Relaxed structures: R3m BaTiO3(11-20) on Pm-3m RbAu(110)

1 cell of BaTiO3(11-20) on 1 of RbAu(110), with [1-10-1] along [001]; the film is strained by +1.2% and +0.9% in the plane and +0.1% along its normal. The learned potential PET-MAD placed the film on the substrate, for up to three pairs of terminations. DFT then relaxed up to 6 Å on each side of the interface, with the rest of the substrate held and the rest of the film rigid, and the same atoms of each slab alone.

The interface (8 Au, 7 Ba, 21 O, 8 Rb and 7 Ti atoms), relaxed in r2SCAN+rVV10:
51
Lattice="4.0465 0 0 0 5.7226 0 0 0 56" pbc="T T F"
Rb 4.043 2.87 7.48
Au 2.016 0.012 7.662
Au 2.021 2.867 10.333
Rb 4.043 0.004 10.412
Au 2.023 0 13.217
Rb 0 2.861 13.217
Rb 0 0 16.078
Au 2.023 2.861 16.078
Au 2.023 0 18.94
Rb 0 2.861 18.94
Rb 0 0 21.801
Au 2.023 2.861 21.801
Au 2.035 5.658 24.539
Rb 0.013 2.807 24.704
Rb 0.027 5.705 27.367
Au 2.061 2.651 27.738
O 2.044 5.272 29.218
Ba 0.069 3.741 30.356
Ti 2.13 0.735 30.498
O 4.045 1.025 30.456
O 2.043 2.503 31.766
O 2.057 5.294 31.909
Ti 2.168 3.678 33.221
O 4.031 3.812 33.22
Ba 0.079 0.904 33.259
O 2.051 2.4 34.595
O 2.053 5.261 34.69
Ti 2.154 0.797 36.057
O 4.039 0.96 36.057
Ba 0.079 3.747 36.057
O 2.053 2.438 37.492
O 2.052 5.3 37.455
Ba 0.079 0.885 38.887
Ti 2.154 3.659 38.887
O 4.039 3.821 38.888
O 2.052 2.439 40.285
O 2.053 5.299 40.323
Ti 2.154 0.797 41.717
O 4.039 0.96 41.718
Ba 0.079 3.747 41.718
O 2.052 5.3 43.115
O 2.053 2.438 43.153
Ba 0.082 0.921 44.504
Ti 2.171 3.679 44.57
O 4.03 3.82 44.564
O 2.058 5.299 45.851
O 2.041 2.522 46.027
Ti 2.13 0.695 47.267
O 4.046 1.064 47.34
Ba 0.07 3.785 47.485
O 2.053 5.213 48.515

The strained slab of R3m BaTiO3(11-20) alone (7 Ba, 21 O and 7 Ti atoms), relaxed in r2SCAN+rVV10:
35
Lattice="4.0465 0 0 0 5.7226 0 0 0 33.6" pbc="T T F"
O 2.068 5.159 7.188
Ba 0.072 3.759 8.223
Ti 2.116 0.657 8.419
O 0.02 1.017 8.36
O 2.056 2.49 9.649
O 2.065 5.269 9.845
Ti 2.177 3.637 11.119
O 4.04 3.783 11.118
Ba 0.084 0.881 11.175
O 2.06 2.367 12.496
O 2.062 5.232 12.605
Ti 2.161 0.768 13.967
O 0.001 0.931 13.968
Ba 0.087 3.718 13.967
O 2.061 2.409 15.403
O 2.06 5.271 15.365
Ba 0.087 0.856 16.798
Ti 2.161 3.63 16.797
O 0.001 3.793 16.798
O 2.06 2.41 18.195
O 2.061 5.27 18.233
Ti 2.161 0.768 19.628
O 0.001 0.931 19.628
Ba 0.087 3.718 19.628
O 2.06 5.271 21.026
O 2.061 2.409 21.064
Ba 0.09 0.892 22.414
Ti 2.178 3.65 22.481
O 4.038 3.791 22.474
O 2.066 5.27 23.762
O 2.049 2.493 23.938
Ti 2.137 0.666 25.178
O 0.007 1.035 25.251
Ba 0.078 3.757 25.395
O 2.061 5.184 26.425
